Relaxed structures from a DFT study of Ta at the coincidence interface of Ru(0001) with Ti(0001)

They can include metastable forms and reference structures, such as a clean host or a free molecule. Learned potentials proposed many of the starting structures, and made any amorphous part.

A slab (Ru96TaTi52, net moment 8.1 μB), relaxed in r2SCAN with the first 29 atoms held:
149
Lattice="10.8168 0 0 -5.4084 9.3676 0 0 0 32.56" pbc="T T F"
Ti 4.628 0.299 13.322
Ti 7.493 0.902 13.322
Ti -0.381 1.521 13.312
Ti 2.62 2.539 13.312
Ti 5.489 3.175 13.334
Ti 8.312 3.745 13.309
Ti 0.238 4.629 13.312
Ti 3.227 5.357 13.309
Ti 6.235 6.019 13.253
Ti -1.747 6.795 13.334
Ti 1.174 7.487 13.322
Ti 4.145 8.086 13.334
Ti -3.652 8.955 13.309
Ru 4.827 2.066 15.428
Ru 7.557 2.175 15.438
Ru 6.242 4.485 15.444
Ru -3.258 6.792 15.444
Ru -0.456 6.776 15.428
Ru 2.244 6.795 15.438
Ru 4.903 6.78 15.444
Ru -1.915 9.086 15.438
Ru 3.516 9.214 15.428
Ru 2.104 2.04 15.521
Ru -0.555 2.217 15.521
Ru 0.929 4.432 15.521
Ru 3.573 4.399 15.46
Ru -1.849 4.524 15.46
Ru -4.655 9.133 15.46
Ru 0.826 9.141 15.472
Ta -0.262 3.841 4.773
Ti -0.045 0.138 6.42
Ti 8.828 2.28 6.445
Ti 3.691 3.619 6.398
Ti 6.762 4.352 6.425
Ti 1.502 5.623 6.433
Ti -0.402 7.925 6.422
Ti 2.923 0.719 6.485
Ti 5.804 1.501 6.505
Ti 4.578 6.432 6.519
Ti -3.391 7.275 6.492
Ti 2.504 8.622 6.509
Ti 0.807 2.896 6.825
Ti -1.242 5.045 6.77
Ti 4.603 0.225 8.642
Ti 7.485 0.983 8.632
Ti 5.379 3.231 8.603
Ti 3.253 5.267 8.625
Ti 1.222 7.408 8.628
Ti 4.208 8.162 8.635
Ti -3.818 8.991 8.635
Ti 2.645 2.386 8.726
Ti 6.306 5.981 8.651
Ti -1.708 6.894 8.695
Ti -0.521 1.622 8.785
Ti 8.241 3.776 8.75
Ti 0.441 4.637 8.915
Ti 2.919 0.722 11.042
Ti 5.821 1.484 11.034
Ti 0.852 2.838 11.043
Ti 3.777 3.639 11.017
Ti 6.651 4.322 11.026
Ti -1.361 5.125 11.005
Ti 4.541 6.466 11.002
Ti -3.351 7.276 11.011
Ti -0.411 7.931 11.047
Ti 2.491 8.66 11.038
Ti 5.38 9.304 11.033
Ti 8.73 2.168 11.059
Ti 1.691 5.806 11.062
Ru 2.172 0.527 17.63
Ru 4.87 0.539 17.596
Ru 7.577 0.572 17.596
Ru 10.275 0.572 17.626
Ru 0.825 2.896 17.649
Ru 3.521 2.877 17.625
Ru 6.21 2.894 17.598
Ru 8.915 2.914 17.631
Ru -0.505 5.242 17.626
Ru 4.881 5.237 17.608
Ru 7.587 5.24 17.609
Ru 2.204 5.25 17.632
Ru -1.865 7.561 17.598
Ru 0.843 7.579 17.595
Ru 3.538 7.603 17.598
Ru 6.231 7.582 17.608
Ru -0.539 2.12 19.729
Ru 2.179 2.103 19.728
Ru 4.882 2.107 19.71
Ru 7.574 2.12 19.715
Ru -1.88 4.468 19.721
Ru 0.835 4.465 19.728
Ru 3.539 4.452 19.72
Ru 6.234 4.457 19.716
Ru -3.231 6.8 19.716
Ru -0.52 6.805 19.71
Ru 2.187 6.807 19.715
Ru 4.88 6.799 19.716
Ru -4.592 9.136 19.72
Ru -1.878 9.129 19.715
Ru 0.825 9.141 19.712
Ru 3.521 9.145 19.71
Ru 2.175 0.552 21.87
Ru 4.879 0.553 21.863
Ru 7.582 0.558 21.863
Ru 10.288 0.556 21.87
Ru 0.824 2.897 21.864
Ru 3.527 2.896 21.87
Ru 6.229 2.899 21.87
Ru 8.934 2.899 21.87
Ru -0.527 5.239 21.87
Ru 2.179 5.24 21.871
Ru 4.88 5.24 21.871
Ru 7.583 5.239 21.871
Ru -1.881 7.578 21.871
Ru 0.826 7.582 21.863
Ru 3.531 7.583 21.87
Ru 6.233 7.58 21.871
Ru -0.53 2.116 24.012
Ru 2.175 2.115 24.012
Ru 4.88 2.114 24.008
Ru 7.583 2.116 24.01
Ru -1.88 4.459 24.013
Ru 0.824 4.458 24.012
Ru 3.528 4.456 24.014
Ru 6.232 4.458 24.014
Ru -3.233 6.8 24.014
Ru -0.528 6.801 24.009
Ru 2.176 6.8 24.01
Ru 4.879 6.799 24.014
Ru -4.587 9.141 24.013
Ru -1.881 9.141 24.01
Ru 0.823 9.142 24.009
Ru 3.526 9.142 24.009
Ru 2.175 0.555 26.056
Ru 4.882 0.555 26.055
Ru 7.583 0.553 26.055
Ru 10.288 0.555 26.056
Ru 0.824 2.897 26.054
Ru 3.528 2.896 26.056
Ru 6.235 2.895 26.057
Ru 8.937 2.898 26.056
Ru -0.527 5.24 26.057
Ru 2.176 5.238 26.056
Ru 4.881 5.238 26.057
Ru 7.585 5.24 26.056
Ru -1.879 7.583 26.056
Ru 0.823 7.583 26.055
Ru 3.526 7.58 26.056
Ru 6.231 7.581 26.056
